Relaxed structures from a DFT study of these cases:
- an N dangling bond (backed by two Si) with added H near the interface of Si2N2O on Si(001)
- an N dangling bond (backed by two Si) near the interface of Si2N2O on Si(001)

They can include metastable forms and reference structures, such as a clean host or a free molecule. Learned potentials proposed many of the starting structures, and made any amorphous part.

A periodic cell (H7N50O25Si161, charge -1), relaxed in r2SCAN:
243
Lattice="11.5491 0 0 0 11.5491 0 -0.0578 0.2343 28.0609" pbc="T T T"
O 7.35 7.474 0.1
N 11.325 0.226 0.165
N 3.509 3.307 0.349
Si 9.489 3.907 0.707
Si 6.534 11.488 0.653
Si 1.383 0.325 0.877
Si 5.103 3.687 0.91
Si 5.887 7.627 0.857
Si 1.363 7.746 0.908
Si 9.696 0.093 0.969
Si 10.477 7.798 0.994
Si 2.085 4.003 1.122
Si 1.899 9.797 2.028
Si 5.825 1.807 2.105
Si 9.622 5.86 2.078
Si 5.963 9.645 2.085
Si 9.528 2.057 2.241
Si 5.585 5.703 2.177
Si 9.757 9.672 2.245
Si 1.68 2.074 2.402
Si 1.925 5.958 2.361
Si 7.642 5.809 3.442
Si 3.901 9.752 3.368
Si 3.815 1.912 3.478
Si 7.631 1.99 3.589
Si 11.475 5.764 3.594
Si 7.784 9.614 3.56
Si 0.095 9.741 3.608
Si 11.365 2.035 3.731
Si 3.829 5.921 3.685
Si 3.832 0.04 4.877
Si 3.836 3.875 4.865
Si 7.676 3.935 4.896
Si 7.684 7.701 4.906
Si 11.537 7.759 4.91
Si 3.867 7.892 4.907
Si 7.701 11.578 4.904
Si 11.514 0.07 5.005
Si 11.478 3.937 5.044
Si 5.746 3.934 6.247
Si 1.929 0.069 6.289
Si 5.76 0.058 6.25
Si 1.931 3.891 6.267
Si 9.545 3.933 6.336
Si 9.606 7.745 6.292
Si 1.927 7.782 6.267
Si 5.77 7.8 6.294
Si 9.581 11.592 6.329
Si 1.925 1.994 7.648
Si 5.764 2.006 7.606
Si 1.942 5.824 7.608
Si 5.737 5.84 7.634
Si 9.583 1.992 7.664
Si 9.591 5.838 7.687
Si 1.901 9.697 7.651
Si 5.765 9.722 7.659
Si 9.579 9.673 7.68
Si -0.017 2 8.994
Si 3.85 2.022 8.992
Si 7.659 2.005 9.013
Si 0.014 5.801 8.981
Si 3.825 5.817 9.012
Si 7.653 5.833 9.026
Si -0.017 9.69 9.017
Si 3.832 9.714 9.017
Si 7.661 9.72 9.052
Si 0.008 7.723 10.32
Si 3.828 7.755 10.331
Si -0.015 0.093 10.363
Si 3.839 0.126 10.365
Si 7.663 0.118 10.408
Si -0.002 3.899 10.397
Si 3.821 3.905 10.416
Si 7.664 3.902 10.413
Si 7.647 7.764 10.358
Si 9.618 7.731 11.636
Si 9.617 0.107 11.728
Si 1.916 0.166 11.724
Si 5.723 7.727 11.709
Si 1.92 7.762 11.694
Si 5.73 0.129 11.774
Si 1.897 3.901 11.816
Si 5.737 3.884 11.794
Si 9.615 3.895 11.764
Si 9.629 9.657 12.95
Si 1.909 9.744 12.956
Si 5.697 9.678 12.989
Si 5.75 5.819 13.119
Si 1.925 5.876 13.116
Si 9.579 5.863 13.06
Si 9.66 1.984 13.18
Si 1.893 1.999 13.264
Si 5.723 2.012 13.258
Si 7.67 9.544 14.207
Si 3.775 9.704 14.343
Si 0.003 9.831 14.284
Si 11.497 5.997 14.392
Si 7.737 1.941 14.531
Si 3.854 5.81 14.513
Si 7.682 5.781 14.474
Si -0.029 2.044 14.696
Si 3.792 1.991 14.713
Si 7.662 11.369 15.595
Si 3.778 7.812 15.728
Si 7.599 7.754 15.739
Si -0.019 8.003 15.671
Si 7.823 3.893 15.907
Si 0.006 4.196 15.853
Si 3.799 11.446 15.915
Si 11.443 11.498 15.948
Si 3.809 4.013 16.089
Si 9.558 8.227 16.914
Si 5.849 10.7 16.901
Si 1.854 7.877 17.091
Si 5.651 8.183 17.074
Si 5.897 3.683 17.23
Si 9.367 11.122 17.173
Si 9.74 4.424 17.324
Si 1.803 4.654 17.334
Si 1.831 11.115 17.271
O 9.289 1.016 17.994
N 1.687 6.314 18.031
N 1.9 9.454 17.987
N 9.104 9.593 18.056
N 6.087 2.206 18.255
H 10.089 3.351 18.277
O 5.316 7.271 18.436
O 1.504 3.51 18.488
Si 9.77 6.586 18.468
N 1.936 0.671 18.609
N 6.315 4.71 18.62
Si 6.154 0.506 18.731
N 8.257 7.157 19.086
Si 1.738 2.215 19.43
Si 5.505 5.985 19.439
Si 8.853 1.464 19.484
Si 6.654 3.277 19.498
Si 8.291 8.851 19.488
N 11.016 7.05 19.644
N 4.854 11.21 19.587
Si 3.32 0.346 19.727
Si 1.113 6.565 19.69
Si 1.65 9.462 19.698
N 7.502 0.486 19.867
H 7.908 6.676 19.911
O 6.804 9.391 19.908
N 3.382 2.056 19.974
N 8.253 3.027 19.956
N 4.115 5.139 20.007
O 0.067 9.656 20.031
N 2.101 7.916 20.343
O 10.134 1.172 20.429
N 2.517 10.632 20.611
Si 4.131 3.405 20.697
Si 10.836 8.403 20.73
O 5.73 3.139 20.834
N 1.334 5.316 20.779
O 6.279 6.49 20.84
Si 5.511 10.02 20.758
N 0.808 2.497 20.931
N 9.213 8.777 20.955
Si 2.996 5.476 21.243
N 4.719 8.591 21.432
Si 7.477 0.341 21.593
Si 10.847 2.07 21.585
Si 8.435 3.27 21.68
O 10.049 3.501 21.774
Si 1.334 3.907 21.789
Si 3.07 8.133 21.821
N 3.046 3.887 21.877
N 6.016 11.149 21.967
H 7.702 4.45 22.115
Si 5.901 7.464 22.125
O -0.028 8.184 22.187
Si 2.435 10.782 22.295
N 8.71 10.982 22.328
N 8.045 1.776 22.476
N 3.046 6.581 22.52
Si 8.666 9.301 22.495
O 3.628 11.72 22.721
N 7.129 8.527 22.756
O 1.069 11.428 22.821
N 2.572 9.254 22.995
N 10.75 1.427 23.203
Si 5.155 0.303 23.288
N 5.117 2.07 23.264
Si 9.138 0.717 23.401
H 6.003 2.534 23.425
N 0.798 4.264 23.434
N 5.373 6.378 23.465
H 6.65 9.043 23.504
Si 11.092 8.07 23.751
Si 0.809 1.083 23.877
N 2.185 2.125 23.938
O 7.936 6.074 23.858
N 10.522 6.493 23.936
N 9.732 9.125 23.913
Si 3.768 5.967 23.996
Si 3.876 2.584 24.275
N 3.489 4.308 24.441
Si 11.308 5.097 24.424
Si 6.518 5.968 24.615
Si 1.891 3.669 24.66
Si 2.179 9.37 24.655
Si 9.197 5.94 24.82
N 5.498 11.3 24.789
N 0.865 8.212 24.852
H 1.733 10.701 24.923
N 8.555 11.57 24.901
N 9.861 4.348 25.012
O 6.556 4.466 25.226
Si 9.211 10.034 25.283
O 0.552 0.727 25.443
N 3.205 6.792 25.408
O 6.424 7.103 25.785
O 3.376 9.319 25.794
N 4.134 2.038 25.936
N 0.664 5.525 25.871
Si 1.506 6.978 25.873
Si 5.412 0.861 25.995
O 8.106 9.187 26.131
N 6.852 1.939 26.153
O 8.906 6.677 26.241
N 9.785 1.738 26.339
N 1.638 3.229 26.33
O 10.425 10.481 26.287
Si 8.242 0.979 26.354
Si 9.751 3.43 26.443
Si 10.97 0.477 26.535
Si 6.864 3.595 26.59
Si 7.691 7.708 26.597
Si 3.536 7.955 26.652
Si 2.962 2.406 27.111
Si 0.798 4.406 27.246
N 8.361 3.883 27.365
N 1.978 7.635 27.404
O 5.415 11.686 27.486
O 5.784 4.237 27.577
H 10.022 8.166 27.642
N 10.785 3.983 27.692
O 4.695 8.011 27.746
O 2.404 1.002 27.779
N 8.14 0.274 27.999

A periodic cell (H7N50O25Si161, charge +1), relaxed in r2SCAN:
243
Lattice="11.5491 0 0 0 11.5491 0 -0.0578 0.2343 28.0609" pbc="T T T"
O 7.352 7.47 0.102
N 11.347 0.242 0.197
N 3.51 3.378 0.417
Si 6.559 11.453 0.641
Si 9.536 3.98 0.763
Si 1.396 0.339 0.938
Si 5.891 7.634 0.871
Si 1.369 7.782 0.896
Si 9.724 0.12 1.021
Si 5.117 3.741 0.966
Si 10.485 7.836 0.997
Si 2.078 4.064 1.19
Si 5.815 1.801 2.07
Si 9.637 5.918 2.117
Si 5.965 9.646 2.095
Si 1.907 9.809 2.052
Si 5.591 5.737 2.223
Si 9.546 2.096 2.258
Si 9.769 9.691 2.271
Si 1.669 2.106 2.438
Si 1.923 6.024 2.39
Si 3.905 9.766 3.385
Si 3.818 1.928 3.481
Si 7.651 5.833 3.468
Si 7.625 1.991 3.57
Si 11.482 5.803 3.628
Si 7.789 9.629 3.572
Si 0.103 9.753 3.633
Si 3.827 5.95 3.715
Si 11.361 2.057 3.767
Si 7.703 0.043 4.907
Si 3.835 0.057 4.885
Si 3.838 3.89 4.872
Si 7.668 3.937 4.891
Si 7.684 7.721 4.926
Si -0.01 7.783 4.945
Si 3.873 7.915 4.934
Si 11.518 0.083 5.024
Si 11.48 3.963 5.064
Si 1.934 0.078 6.301
Si 5.763 0.068 6.255
Si 1.935 3.899 6.277
Si 5.746 3.943 6.251
Si 9.536 3.938 6.337
Si 1.932 7.797 6.29
Si 5.773 7.812 6.313
Si 9.604 7.76 6.311
Si 9.579 11.598 6.337
Si 5.763 2.013 7.609
Si 1.946 5.83 7.617
Si 5.738 5.844 7.64
Si 1.927 2 7.656
Si 9.581 1.997 7.667
Si 9.582 5.841 7.691
Si 1.904 9.708 7.667
Si 5.765 9.734 7.67
Si 9.575 9.683 7.694
Si -0.018 1.998 8.995
Si 3.852 2.022 8.995
Si 7.657 2.005 9.013
Si 0.011 5.797 8.977
Si 3.827 5.816 9.018
Si 7.649 5.832 9.03
Si -0.018 9.693 9.024
Si 3.834 9.717 9.027
Si 7.657 9.723 9.062
Si 0.004 7.717 10.317
Si 3.829 7.752 10.334
Si -0.018 0.094 10.365
Si 3.84 0.126 10.37
Si 7.659 0.119 10.411
Si -0.005 3.896 10.394
Si 3.821 3.901 10.417
Si 7.661 3.898 10.411
Si 7.641 7.761 10.359
Si 9.612 7.717 11.629
Si 9.614 0.101 11.726
Si 1.914 0.159 11.721
Si 1.917 7.749 11.69
Si 5.721 7.716 11.712
Si 5.729 0.121 11.778
Si 1.894 3.89 11.809
Si 5.736 3.872 11.792
Si 9.612 3.884 11.757
Si 9.624 9.643 12.936
Si 1.906 9.732 12.945
Si 5.698 9.666 12.988
Si 5.746 5.803 13.117
Si 9.571 5.847 13.051
Si 1.92 5.859 13.11
Si 9.654 1.975 13.174
Si 1.888 1.989 13.257
Si 5.721 2.003 13.258
Si 7.674 9.526 14.202
Si 3.77 9.681 14.332
Si -0.003 9.807 14.265
Si 11.488 5.972 14.378
Si 7.734 1.928 14.527
Si 3.848 5.782 14.506
Si 7.677 5.758 14.467
Si 3.786 1.975 14.704
Si 11.514 2.028 14.682
Si -0.021 7.976 15.649
Si 7.666 11.354 15.587
Si 7.607 7.729 15.728
Si 3.774 7.784 15.711
Si -0.008 4.173 15.841
Si 7.82 3.873 15.909
Si 3.792 11.429 15.898
Si 11.428 11.477 15.918
Si 3.799 3.987 16.089
Si 9.568 8.191 16.903
Si 5.845 10.667 16.866
Si 5.652 8.15 17.045
Si 1.849 7.843 17.065
Si 5.89 3.651 17.223
Si 1.81 11.087 17.224
Si 9.37 11.098 17.16
Si 9.738 4.393 17.326
Si 1.783 4.63 17.319
O 9.3 0.983 18.011
N 1.676 6.288 18.032
N 1.893 9.427 17.958
N 9.112 9.565 18.046
N 6.068 2.167 18.264
H 10.073 3.324 18.294
O 5.319 7.243 18.423
O 1.457 3.504 18.494
Si 9.777 6.553 18.464
N 1.899 0.652 18.57
N 6.288 4.656 18.643
Si 6.148 0.468 18.691
N 8.269 7.125 19.096
Si 1.692 2.19 19.396
Si 5.5 5.96 19.418
Si 8.841 1.44 19.481
Si 6.613 3.224 19.517
Si 8.309 8.821 19.457
N 4.827 11.187 19.561
Si 3.285 0.33 19.657
Si 1.11 6.532 19.686
N 11.013 7.017 19.669
Si 1.628 9.43 19.651
N 7.488 0.45 19.864
N 3.344 2.038 19.932
H 7.929 6.648 19.926
O 6.805 9.343 19.87
N 8.216 2.989 19.976
N 4.103 5.125 20.007
O 0.054 9.639 20.002
N 2.088 7.901 20.34
O 10.09 1.15 20.477
Si 4.089 3.402 20.622
Si 5.483 9.941 20.637
N 2.479 10.62 20.564
Si 10.832 8.393 20.72
N 1.349 5.29 20.794
O 6.273 6.454 20.825
N 0.791 2.465 20.939
O 5.669 3.051 20.867
N 9.213 8.795 20.946
Si 3.002 5.453 21.265
N 4.717 8.558 21.389
Si 7.498 0.311 21.572
Si 10.826 2.061 21.605
Si 8.402 3.255 21.682
O 10.011 3.482 21.799
Si 1.344 3.871 21.783
Si 3.065 8.125 21.794
N 3.07 3.841 21.888
N 6.016 11.054 21.901
H 7.655 4.426 22.124
Si 5.911 7.438 22.09
O -0.03 8.238 22.193
Si 2.346 10.782 22.223
N 8.682 10.975 22.378
N 7.974 1.762 22.501
N 3.048 6.582 22.526
Si 8.676 9.286 22.495
O 3.532 0.273 22.578
N 7.157 8.47 22.744
O 1.047 11.452 22.852
Si 5.046 0.242 22.981
N 2.62 9.298 22.971
N 10.72 1.429 23.239
Si 9.098 0.731 23.438
N 0.79 4.225 23.419
H 6.142 2.366 23.549
N 5.391 6.38 23.453
N 5.248 1.878 23.676
H 6.787 8.758 23.651
Si 11.099 8.104 23.754
Si 0.787 1.105 23.921
O 7.958 6.073 23.857
N 10.543 6.521 23.936
N 9.721 9.143 23.942
N 2.192 2.143 24.031
Si 3.791 5.993 23.995
Si 3.802 2.624 24.436
Si 11.306 5.101 24.38
N 5.514 0.55 24.535
N 3.491 4.331 24.465
Si 6.54 6.001 24.611
Si 2.209 9.388 24.638
Si 1.849 3.756 24.74
Si 9.216 5.975 24.826
N 0.897 8.233 24.833
H 1.787 10.727 24.92
N 9.876 4.385 25.029
N 8.497 11.615 24.952
O 6.562 4.516 25.263
Si 9.196 10.072 25.309
N 3.244 6.829 25.393
O 0.564 0.729 25.479
O 3.459 9.347 25.736
N 0.786 5.473 25.778
Si 1.547 6.989 25.844
O 6.443 7.165 25.75
N 4.136 2.15 26.081
O 8.068 9.234 26.137
Si 5.479 1.144 26.157
O 8.924 6.734 26.23
N 6.916 2.068 26.27
O 10.41 10.529 26.297
Si 8.286 1.035 26.427
N 9.814 1.794 26.374
N 1.636 3.231 26.397
Si 9.778 3.495 26.481
Si 10.985 0.508 26.583
Si 7.699 7.74 26.609
Si 3.563 7.988 26.645
Si 6.912 3.741 26.674
Si 2.931 2.466 27.245
Si 0.83 4.453 27.286
O 5.56 11.573 27.317
N 8.407 3.994 27.409
N 1.994 7.672 27.373
O 5.785 4.337 27.622
H 10.011 8.203 27.649
N 10.812 4.071 27.709
O 4.718 8.044 27.734
O 2.445 1.017 27.847
N 8.171 0.292 28.028

A periodic cell (H7N50O25Si161, charge +1), relaxed in HSE06:
243
Lattice="11.5491 0 0 0 11.5491 0 -0.0578 0.2343 28.0609" pbc="T T T"
O 7.334 7.486 0.091
N 11.351 0.236 0.193
N 3.518 3.365 0.431
Si 6.568 11.465 0.64
Si 9.551 3.98 0.774
Si 1.397 0.331 0.937
Si 5.878 7.639 0.865
Si 1.362 7.767 0.895
Si 9.731 0.121 1.016
Si 5.119 3.734 0.986
Si 10.481 7.831 1.017
Si 2.088 4.053 1.196
Si 5.822 1.798 2.089
Si 9.639 5.913 2.135
Si 5.963 9.652 2.091
Si 1.901 9.799 2.052
Si 5.59 5.742 2.229
Si 9.556 2.093 2.262
Si 9.769 9.696 2.276
Si 1.673 2.096 2.44
Si 1.923 6.017 2.393
Si 3.902 9.767 3.383
Si 3.82 1.923 3.486
Si 7.649 5.833 3.475
Si 7.635 1.991 3.579
Si 11.485 5.8 3.636
Si 7.786 9.63 3.571
Si 0.104 9.75 3.637
Si 3.826 5.952 3.72
Si 11.367 2.054 3.773
Si 7.704 0.041 4.91
Si 3.833 0.054 4.889
Si 3.838 3.888 4.871
Si 7.669 3.937 4.896
Si 7.684 7.722 4.928
Si -0.01 7.781 4.948
Si 3.871 7.918 4.935
Si 11.521 0.08 5.027
Si 11.483 3.96 5.071
Si 1.935 0.077 6.305
Si 5.763 0.067 6.256
Si 1.938 3.897 6.28
Si 5.745 3.941 6.253
Si 9.538 3.938 6.342
Si 1.931 7.798 6.292
Si 5.772 7.812 6.314
Si 9.603 7.76 6.313
Si 9.581 11.596 6.339
Si 5.762 2.012 7.61
Si 1.946 5.83 7.617
Si 5.737 5.844 7.64
Si 1.927 2 7.658
Si 9.581 1.996 7.668
Si 9.582 5.842 7.693
Si 1.903 9.708 7.669
Si 5.765 9.734 7.671
Si 9.576 9.682 7.696
Si -0.019 1.999 8.995
Si 3.852 2.021 8.997
Si 7.656 2.004 9.014
Si 0.011 5.797 8.977
Si 3.827 5.816 9.018
Si 7.647 5.832 9.031
Si -0.019 9.693 9.026
Si 3.834 9.718 9.028
Si 7.657 9.723 9.062
Si 0.004 7.717 10.317
Si 3.827 7.753 10.332
Si -0.019 0.094 10.365
Si 3.84 0.126 10.37
Si 7.658 0.119 10.411
Si -0.006 3.896 10.394
Si 3.819 3.901 10.417
Si 7.659 3.898 10.412
Si 7.64 7.762 10.359
Si 9.612 7.718 11.628
Si 9.613 0.101 11.725
Si 1.912 0.159 11.719
Si 1.916 7.748 11.688
Si 5.719 7.72 11.71
Si 5.727 0.123 11.777
Si 1.893 3.889 11.809
Si 5.733 3.873 11.791
Si 9.611 3.885 11.756
Si 9.624 9.644 12.935
Si 1.905 9.732 12.942
Si 9.569 5.849 13.049
Si 5.696 9.669 12.988
Si 5.743 5.807 13.111
Si 1.918 5.86 13.108
Si 9.653 1.975 13.173
Si 1.886 1.988 13.255
Si 5.717 2.004 13.256
Si 7.673 9.53 14.197
Si 3.768 9.681 14.331
Si -0.002 9.808 14.263
Si 11.487 5.975 14.377
Si 7.731 1.932 14.523
Si 3.846 5.784 14.502
Si 7.673 5.764 14.46
Si 3.783 1.973 14.701
Si 11.512 2.026 14.681
Si -0.023 7.979 15.649
Si 7.662 11.356 15.584
Si 7.605 7.736 15.721
Si 3.769 7.785 15.711
Si -0.01 4.173 15.838
Si 7.811 3.881 15.899
Si 3.788 11.425 15.897
Si 11.428 11.474 15.919
Si 3.796 3.986 16.079
Si 9.562 8.2 16.9
Si 5.842 10.662 16.864
Si 5.652 8.149 17.038
Si 1.844 7.842 17.068
Si 5.886 3.645 17.221
Si 1.811 11.082 17.231
Si 9.367 11.099 17.155
Si 9.727 4.406 17.31
Si 1.783 4.628 17.316
O 9.3 0.977 18.013
N 1.675 6.286 18.029
N 1.891 9.424 17.962
N 9.111 9.569 18.039
N 6.066 2.164 18.259
H 10.042 3.335 18.279
O 5.327 7.232 18.409
O 1.466 3.491 18.483
Si 9.777 6.562 18.457
N 1.908 0.645 18.578
N 6.283 4.648 18.638
Si 6.147 0.467 18.69
N 8.273 7.134 19.091
Si 1.698 2.188 19.398
Si 5.499 5.955 19.41
Si 8.839 1.439 19.479
Si 6.61 3.218 19.512
Si 8.312 8.829 19.45
N 4.83 11.187 19.561
Si 3.287 0.326 19.664
Si 1.111 6.531 19.682
N 11.015 7.017 19.66
Si 1.634 9.426 19.655
N 7.484 0.453 19.863
N 3.344 2.034 19.939
H 7.921 6.659 19.915
O 6.81 9.352 19.867
N 8.214 2.987 19.967
N 4.104 5.119 20
O 0.064 9.633 20.014
N 2.091 7.895 20.338
O 10.086 1.154 20.475
Si 4.09 3.404 20.618
Si 5.491 9.948 20.639
N 2.492 10.611 20.572
Si 10.834 8.386 20.715
N 1.354 5.288 20.788
O 6.265 6.455 20.816
N 0.79 2.469 20.933
O 5.668 3.051 20.859
N 9.218 8.803 20.936
Si 3.003 5.455 21.256
N 4.721 8.566 21.391
Si 7.503 0.314 21.569
Si 10.825 2.063 21.599
Si 8.402 3.248 21.672
O 10.009 3.48 21.791
Si 1.348 3.87 21.782
Si 3.069 8.129 21.788
N 3.073 3.846 21.885
N 6.021 11.059 21.902
H 7.656 4.417 22.117
Si 5.909 7.437 22.083
O -0.046 8.212 22.191
Si 2.35 10.777 22.232
N 8.681 10.974 22.379
N 7.979 1.758 22.494
N 3.066 6.583 22.514
Si 8.678 9.286 22.486
O 3.541 0.252 22.603
N 7.162 8.464 22.733
O 1.06 11.469 22.85
Si 5.056 0.244 22.987
N 2.606 9.286 22.972
N 10.723 1.43 23.23
Si 9.103 0.732 23.431
N 0.787 4.225 23.413
H 6.121 2.385 23.54
N 5.396 6.384 23.452
H 6.799 8.742 23.643
N 5.244 1.88 23.691
Si 11.088 8.093 23.752
Si 0.79 1.118 23.917
O 7.959 6.063 23.864
N 9.72 9.144 23.934
N 2.184 2.163 24.034
Si 3.795 5.995 23.986
N 10.534 6.515 23.955
Si 3.791 2.63 24.439
Si 11.298 5.091 24.373
N 5.525 0.594 24.528
N 3.489 4.34 24.464
Si 6.542 6.015 24.617
Si 2.187 9.369 24.637
Si 1.844 3.784 24.754
Si 9.209 5.969 24.841
N 0.886 8.209 24.829
H 1.731 10.699 24.911
N 9.876 4.384 25.043
N 8.508 11.627 24.95
O 6.565 4.547 25.3
Si 9.202 10.08 25.3
N 3.241 6.837 25.381
O 0.563 0.731 25.47
O 6.445 7.199 25.732
O 3.425 9.347 25.747
N 0.819 5.432 25.753
Si 1.548 6.97 25.831
N 4.139 2.155 26.081
O 8.082 9.243 26.134
Si 5.492 1.163 26.156
O 8.909 6.734 26.237
N 6.93 2.082 26.276
O 10.414 10.533 26.288
Si 8.295 1.042 26.43
N 9.823 1.797 26.381
N 1.649 3.22 26.405
Si 9.786 3.496 26.494
Si 10.989 0.509 26.578
Si 7.695 7.755 26.604
Si 3.544 7.986 26.645
Si 6.925 3.751 26.693
Si 2.939 2.458 27.254
Si 0.844 4.438 27.289
O 5.574 11.594 27.317
N 8.422 3.993 27.426
N 1.978 7.646 27.369
N 10.823 4.078 27.714
O 5.805 4.325 27.655
O 4.696 8.037 27.737
H 10.001 8.186 27.67
O 2.45 1.012 27.856
N 8.178 0.3 28.029

A periodic cell (H7N50O25Si161, charge -1), relaxed in HSE06:
243
Lattice="11.5491 0 0 0 11.5491 0 -0.0578 0.2343 28.0609" pbc="T T T"
O 7.337 7.488 0.091
N 11.328 0.222 0.161
N 3.515 3.299 0.358
Si 9.504 3.907 0.717
Si 6.543 11.502 0.654
Si 1.382 0.322 0.876
Si 5.104 3.681 0.929
Si 5.878 7.633 0.85
Si 1.36 7.74 0.909
Si 9.702 0.097 0.963
Si 10.476 7.796 1.014
Si 2.093 3.997 1.124
Si 1.893 9.794 2.029
Si 5.831 1.805 2.122
Si 9.625 5.857 2.093
Si 5.962 9.652 2.081
Si 9.536 2.055 2.245
Si 5.584 5.708 2.181
Si 9.758 9.679 2.25
Si 1.683 2.07 2.404
Si 1.926 5.955 2.362
Si 7.641 5.809 3.447
Si 3.899 9.755 3.367
Si 3.816 1.91 3.483
Si 7.64 1.991 3.598
Si 11.479 5.763 3.6
Si 7.782 9.616 3.561
Si 0.095 9.742 3.612
Si 11.37 2.035 3.736
Si 3.829 5.923 3.69
Si 3.837 3.874 4.865
Si 7.678 3.937 4.902
Si 7.684 7.703 4.908
Si 11.537 7.758 4.912
Si 3.866 7.896 4.908
Si 3.831 11.588 4.881
Si 7.703 11.577 4.907
Si 11.517 0.07 5.009
Si 11.482 3.937 5.05
Si 5.746 3.933 6.249
Si 1.93 0.069 6.293
Si 5.76 0.058 6.252
Si 1.934 3.891 6.27
Si 9.547 3.934 6.34
Si 9.606 7.746 6.293
Si 1.926 7.784 6.268
Si 5.769 7.801 6.295
Si 9.582 11.592 6.331
Si 5.763 2.006 7.608
Si 1.942 5.825 7.609
Si 5.737 5.84 7.634
Si 1.925 1.994 7.651
Si 9.583 1.992 7.665
Si 9.59 5.84 7.69
Si 1.901 9.697 7.654
Si 5.765 9.722 7.661
Si 9.58 9.673 7.682
Si -0.017 2 8.995
Si 3.85 2.022 8.994
Si 7.658 2.005 9.014
Si 0.015 5.801 8.981
Si 3.825 5.818 9.012
Si 7.652 5.834 9.027
Si -0.017 9.691 9.019
Si 3.831 9.716 9.018
Si 7.661 9.72 9.052
Si 0.008 7.723 10.321
Si 3.827 7.756 10.33
Si -0.016 0.093 10.363
Si 3.838 0.126 10.366
Si 7.662 0.118 10.408
Si -0.003 3.9 10.398
Si 3.819 3.905 10.416
Si 7.663 3.903 10.413
Si 7.647 7.765 10.358
Si 9.617 7.73 11.635
Si 9.616 0.107 11.728
Si 1.914 0.165 11.723
Si 5.721 7.73 11.707
Si 1.919 7.761 11.693
Si 5.728 0.13 11.773
Si 1.896 3.9 11.816
Si 5.735 3.884 11.793
Si 9.614 3.895 11.764
Si 9.629 9.656 12.949
Si 1.908 9.743 12.954
Si 5.695 9.679 12.988
Si 5.747 5.822 13.114
Si 1.923 5.876 13.115
Si 9.577 5.863 13.059
Si 9.659 1.983 13.18
Si 1.89 1.998 13.263
Si 5.72 2.013 13.257
Si 7.67 9.546 14.203
Si 3.773 9.701 14.342
Si 0.004 9.831 14.282
Si 11.495 5.998 14.392
Si 7.734 1.944 14.528
Si 3.852 5.81 14.51
Si 7.677 5.786 14.467
Si 3.789 1.987 14.711
Si 11.517 2.041 14.695
Si 7.659 11.369 15.592
Si 3.773 7.811 15.728
Si 7.596 7.759 15.733
Si -0.022 8.005 15.672
Si 7.813 3.899 15.898
Si 0.001 4.196 15.851
Si 3.796 11.441 15.915
Si 11.442 11.494 15.949
Si 3.806 4.011 16.081
Si 9.552 8.234 16.912
Si 5.847 10.694 16.9
Si 1.849 7.874 17.094
Si 5.651 8.179 17.068
Si 5.893 3.676 17.23
Si 9.363 11.122 17.169
Si 9.728 4.436 17.309
Si 1.8 4.651 17.332
Si 1.832 11.108 17.277
O 9.287 1.008 17.999
N 1.684 6.31 18.028
N 1.899 9.45 17.99
N 9.102 9.596 18.049
N 6.085 2.2 18.251
H 10.054 3.36 18.265
O 5.323 7.256 18.422
O 1.511 3.498 18.477
Si 9.768 6.595 18.463
N 1.944 0.664 18.616
N 6.31 4.698 18.617
Si 6.153 0.502 18.731
N 8.259 7.166 19.081
Si 1.743 2.213 19.431
Si 5.503 5.977 19.434
Si 8.848 1.459 19.485
Si 6.649 3.266 19.495
Si 8.294 8.858 19.482
N 11.017 7.048 19.638
N 4.856 11.209 19.585
Si 3.322 0.341 19.73
Si 1.113 6.562 19.688
Si 1.656 9.457 19.702
N 7.496 0.488 19.868
N 8.251 3.022 19.95
H 7.898 6.686 19.9
O 6.809 9.399 19.905
N 3.38 2.05 19.979
N 4.116 5.129 20.004
O 0.077 9.649 20.039
N 2.104 7.908 20.341
O 10.131 1.173 20.427
N 2.529 10.622 20.617
Si 4.131 3.404 20.694
Si 10.838 8.397 20.726
O 5.728 3.134 20.83
N 1.339 5.313 20.776
O 6.272 6.488 20.832
Si 5.517 10.024 20.76
N 0.806 2.499 20.926
N 9.219 8.786 20.945
Si 2.997 5.475 21.238
N 4.723 8.594 21.43
Si 7.476 0.342 21.593
Si 10.845 2.069 21.58
Si 8.436 3.262 21.671
O 10.046 3.497 21.767
Si 1.337 3.904 21.79
Si 3.075 8.134 21.814
N 3.048 3.888 21.875
N 6.014 11.153 21.97
H 7.703 4.442 22.11
Si 5.899 7.461 22.118
O -0.042 8.164 22.185
Si 2.441 10.778 22.301
N 8.705 10.981 22.329
N 8.05 1.771 22.471
N 3.062 6.581 22.51
Si 8.667 9.3 22.487
N 7.132 8.522 22.742
O 3.632 11.705 22.744
O 1.081 11.438 22.818
N 2.565 9.245 22.992
N 10.753 1.423 23.194
Si 5.159 0.307 23.297
N 5.11 2.07 23.266
Si 9.142 0.716 23.394
H 5.994 2.535 23.426
N 0.794 4.264 23.431
N 5.377 6.381 23.466
H 6.655 9.036 23.489
Si 11.084 8.064 23.749
Si 0.811 1.089 23.871
N 2.179 2.138 23.939
O 7.938 6.065 23.865
N 9.73 9.127 23.906
Si 3.771 5.969 23.99
N 10.517 6.491 23.953
Si 3.868 2.586 24.275
N 3.486 4.314 24.438
Si 11.305 5.094 24.425
Si 6.521 5.98 24.621
Si 1.889 3.683 24.666
Si 2.167 9.357 24.651
Si 9.193 5.936 24.833
N 0.858 8.199 24.847
N 5.519 11.318 24.796
H 1.7 10.684 24.91
N 8.569 11.582 24.901
N 9.864 4.351 25.026
O 6.558 4.492 25.259
Si 9.216 10.041 25.276
O 0.551 0.725 25.434
N 3.203 6.801 25.398
O 6.427 7.13 25.771
O 3.356 9.321 25.796
N 4.137 2.045 25.934
N 0.687 5.504 25.859
Si 1.507 6.97 25.865
Si 5.425 0.881 25.996
O 8.119 9.193 26.128
N 6.864 1.954 26.156
O 8.895 6.68 26.246
N 9.793 1.742 26.345
N 1.647 3.224 26.333
O 10.428 10.484 26.281
Si 8.25 0.987 26.357
Si 10.972 0.477 26.53
Si 9.759 3.433 26.455
Si 6.877 3.605 26.607
Si 7.69 7.721 26.593
Si 3.525 7.957 26.65
Si 2.967 2.404 27.115
Si 0.809 4.399 27.246
N 8.376 3.885 27.38
N 1.969 7.627 27.4
O 5.426 11.714 27.491
O 5.804 4.225 27.608
N 10.796 3.988 27.698
O 4.68 8.006 27.746
H 10.014 8.154 27.664
O 2.405 1.004 27.784
N 8.146 0.284 28
